Relaxed structures from a DFT study of a free-standing (001) film of 6 cation layers cut from anatase (I41/amd) TiO2; 2×2 cell, with 6 HF taken up on each face per 57 Å² cell

They can include metastable forms, forms that only their symmetry keeps from distorting, and reference structures, such as a clean host or a free molecule. Many lattices were held, and may come from another functional. Learned potentials proposed many of the starting structures, and made any amorphous part.

A film (12 F, 12 H, 48 O and 24 Ti atoms), relaxed in r2SCAN+rVV10:
96
Lattice="7.5494 0 0 0 7.5494 0 0 0 32.4" pbc="T T F"
O 6.042 1.768 6.987
O 1.389 5.822 6.98
H 5.113 1.684 7.226
H 6.346 2.626 7.323
H 1.073 4.962 7.298
H 2.31 5.895 7.262
H 6.988 0.737 7.614
H 0.507 6.931 7.583
O 0.019 0.085 8.137
F 0.013 3.689 8.199
F 3.74 4 8.295
F 3.732 7.337 8.296
F 3.939 1.889 9.79
O 0.154 5.672 9.928
F 7.381 1.882 10.036
Ti 0.009 3.879 10.042
Ti 3.774 0.005 10.087
Ti 3.769 3.774 10.075
Ti 0.012 7.449 10.097
F 3.587 5.666 10.245
O 1.902 3.623 10.449
O 5.638 3.872 10.441
O 1.907 0.156 10.469
O 5.633 7.459 10.458
O 3.775 0.093 12.08
O 3.774 3.687 12.067
O 7.549 3.816 12.055
O 7.548 7.511 12.077
Ti 1.887 0.016 12.47
Ti 5.661 0.002 12.468
Ti 1.877 3.762 12.455
Ti 5.669 3.777 12.451
O 1.939 5.663 12.839
O 1.832 1.89 12.877
O 5.709 1.891 12.851
O 5.604 5.663 12.857
O 1.889 0.001 14.441
O 5.658 0.002 14.437
O 1.879 3.778 14.435
O 5.668 3.777 14.432
Ti 1.881 1.892 14.844
Ti 5.665 1.893 14.835
Ti 1.89 5.661 14.827
Ti 5.656 5.661 14.834
O 3.773 1.895 15.23
O 7.547 1.887 15.249
O 3.772 5.659 15.244
O 7.548 5.667 15.226
O 1.886 1.893 16.823
O 5.659 1.89 16.818
O 1.885 5.659 16.814
O 5.66 5.662 16.815
Ti 3.773 1.887 17.215
Ti 7.548 1.886 17.231
Ti 3.772 5.665 17.223
Ti 7.548 5.665 17.209
O 7.542 0 17.617
O 3.783 3.779 17.624
O 7.539 3.777 17.623
O 3.778 7.548 17.617
O 0.015 1.889 19.211
O 3.749 1.89 19.183
O 3.774 5.662 19.217
O 7.537 5.662 19.191
Ti 3.791 0.008 19.6
Ti 3.785 3.769 19.594
Ti 7.532 3.784 19.597
Ti 7.524 7.541 19.602
O 1.882 0.005 19.986
O 5.656 0.035 19.984
O 5.657 3.73 20.002
O 1.884 3.772 19.994
O 3.745 0.14 21.594
O 3.749 3.658 21.61
O 0.012 3.889 21.603
O 0.015 7.456 21.592
Ti 1.888 0.009 21.948
F 5.511 5.668 21.922
Ti 5.664 0.11 22.031
Ti 5.674 3.683 22.011
Ti 1.898 3.789 21.958
F 2.048 5.672 22.001
F 1.708 1.899 22.111
O 5.776 1.897 22.252
F 1.869 3.834 23.784
F 5.661 4 23.847
F 1.875 7.508 23.777
O 5.652 7.355 23.89
H 5.581 6.452 24.223
H 5.856 0.996 24.767
H 5.826 2.639 24.765
H 1.362 1.123 24.931
H 1.356 2.667 24.943
O 6.097 1.85 25.296
O 1.006 1.89 25.42
H 7.175 1.878 25.363

A film (12 F, 12 H, 48 O and 24 Ti atoms), relaxed in r2SCAN+rVV10:
96
Lattice="7.5494 0 0 0 7.5494 0 0 0 32.1" pbc="T T F"
O 1.355 1.755 7.007
O 5.965 5.834 7.06
H 2.281 1.717 7.275
H 1.015 2.607 7.323
H 5.05 5.984 7.326
H 6.222 4.959 7.389
H 0.502 0.618 7.614
H 6.971 6.821 7.655
F 7.52 3.873 8.233
O 0.031 7.456 8.168
F 3.747 0.17 8.321
F 3.737 3.572 8.322
F 3.948 5.657 9.848
O 0.16 1.878 9.954
Ti 0.014 0.102 10.126
Ti 0.007 3.672 10.071
Ti 3.768 3.771 10.106
F 7.371 5.669 10.077
Ti 3.773 7.541 10.117
F 3.569 1.879 10.243
O 5.633 0.101 10.486
O 5.634 3.664 10.473
O 1.897 3.929 10.477
O 1.906 7.388 10.498
O 7.547 0.037 12.106
O 7.545 3.732 12.086
O 3.77 3.848 12.096
O 3.774 7.462 12.108
Ti 1.872 3.784 12.483
Ti 5.665 3.766 12.479
Ti 1.885 7.532 12.499
Ti 5.661 7.547 12.495
O 1.934 1.883 12.867
O 5.604 1.883 12.891
O 1.835 5.656 12.908
O 5.702 5.656 12.876
O 1.879 3.768 14.463
O 5.669 3.77 14.461
O 1.888 7.546 14.471
O 5.662 7.544 14.466
Ti 1.89 1.886 14.856
Ti 5.656 1.885 14.869
Ti 1.881 5.654 14.874
Ti 5.665 5.654 14.858
O 3.773 1.888 15.274
O 7.548 1.881 15.259
O 3.773 5.651 15.255
O 7.548 5.658 15.274
O 1.885 1.889 16.838
O 5.66 5.658 16.837
O 5.66 1.881 16.854
O 1.886 5.651 16.856
Ti 0.002 1.886 17.243
Ti 3.778 5.654 17.238
Ti 3.768 1.886 17.256
Ti 7.543 5.655 17.254
O 3.778 3.768 17.649
O 3.771 7.546 17.642
O 7.548 7.545 17.646
O 7.539 3.77 17.651
O 0.056 1.884 19.222
O 3.724 1.883 19.246
O 3.826 5.657 19.204
O 7.505 5.657 19.235
Ti 3.783 3.785 19.629
Ti 7.541 3.768 19.632
Ti 0.002 7.547 19.618
Ti 3.777 7.532 19.613
O 5.664 0.034 20.007
O 5.661 3.733 20.026
O 1.886 3.855 20.016
O 1.888 7.458 20.005
O 0.03 0.095 21.626
O 0.022 3.669 21.642
O 3.758 3.929 21.633
O 3.756 7.388 21.615
F 2.082 1.881 21.849
Ti 5.656 0.1 21.987
Ti 5.646 3.67 22.038
Ti 1.886 3.772 22.007
F 5.835 5.665 22.047
Ti 1.895 7.541 21.997
O 5.502 1.876 22.151
F 1.715 5.659 22.283
F 1.931 0.201 23.788
F 1.922 3.559 23.789
F 5.642 3.857 23.881
O 5.647 7.465 23.946
H 5.151 0.615 24.498
H 6.226 6.81 24.468
H 3.341 1.638 24.807
H 4.572 2.58 24.775
H 6.859 4.919 24.753
H 0.548 5.855 24.849
O 4.26 1.718 25.093
O 7.168 5.775 25.09

A film (12 F, 12 H, 48 O and 24 Ti atoms), relaxed in r2SCAN+rVV10:
96
Lattice="7.5494 0 0 0 7.5494 0 0 0 32.8" pbc="T T F"
O 6.669 5.66 7.011
O 4.211 5.7 7.129
H 5.29 5.673 7.065
H 7.019 4.883 7.488
H 7.024 6.427 7.502
H 3.939 4.911 7.659
H 3.968 6.553 7.66
H 3.693 1.096 8.208
O 3.764 0.193 8.541
F 3.774 3.549 8.579
F 7.541 0.032 8.661
F 7.539 3.726 8.652
O 3.892 5.651 10.176
F 7.38 5.65 10.339
F 0.165 1.877 10.422
Ti 3.787 3.865 10.417
Ti 3.779 7.437 10.399
F 3.635 1.88 10.509
Ti 0.01 3.759 10.478
Ti 0.003 7.541 10.49
O 5.681 0.091 10.84
O 5.679 3.661 10.827
O 1.869 3.887 10.822
O 1.864 7.412 10.839
O 0 0.004 12.449
O 0.001 3.769 12.439
O 3.776 3.825 12.429
O 3.774 7.508 12.448
Ti 5.641 0.007 12.831
Ti 1.905 3.781 12.836
Ti 5.649 3.768 12.835
Ti 1.91 7.542 12.832
O 1.899 1.888 13.213
O 5.647 1.888 13.236
O 1.859 5.66 13.245
O 5.689 5.66 13.221
O 1.894 0.001 14.813
O 5.658 0 14.815
O 1.898 3.772 14.807
O 5.654 3.774 14.808
Ti 1.889 1.885 15.205
Ti 5.66 1.885 15.216
Ti 1.885 5.663 15.213
Ti 5.666 5.663 15.203
O 0.001 1.891 15.604
O 3.774 1.887 15.615
O 0.001 5.657 15.616
O 3.775 5.661 15.607
O 1.887 1.891 17.186
O 5.663 1.889 17.195
O 1.888 5.659 17.198
O 5.664 5.661 17.187
Ti 0.003 1.886 17.589
Ti 3.772 1.886 17.599
Ti 0 5.664 17.597
Ti 3.778 5.664 17.586
O 3.781 0 17.988
O 3.783 3.775 17.994
O 7.54 3.777 17.995
O 7.543 7.548 17.988
O 0.028 1.889 19.557
O 3.749 1.889 19.58
O 3.79 5.661 19.566
O 7.539 5.661 19.589
Ti 7.528 0.007 19.97
Ti 3.789 3.782 19.967
Ti 7.532 3.768 19.966
Ti 3.797 7.542 19.971
O 5.664 0.04 20.354
O 5.662 3.724 20.374
O 1.887 3.778 20.363
O 1.888 7.547 20.353
O 0.025 0.137 21.963
O 0.019 3.662 21.98
O 3.758 3.887 21.975
O 3.757 7.459 21.962
Ti 1.886 0.008 22.313
Ti 1.878 3.79 22.324
F 5.802 5.669 22.294
Ti 5.659 0.113 22.403
Ti 5.65 3.684 22.386
F 1.723 5.672 22.377
F 2.057 1.899 22.468
O 5.545 1.898 22.626
F 1.897 7.514 24.141
F 1.899 3.826 24.151
F 5.663 4 24.223
O 5.675 7.357 24.261
H 5.746 6.454 24.594
H 5.47 0.997 25.143
H 5.498 2.639 25.144
H 2.413 1.121 25.299
H 2.418 2.665 25.312
O 5.227 1.849 25.674
H 4.147 1.876 25.737
O 2.768 1.888 25.789
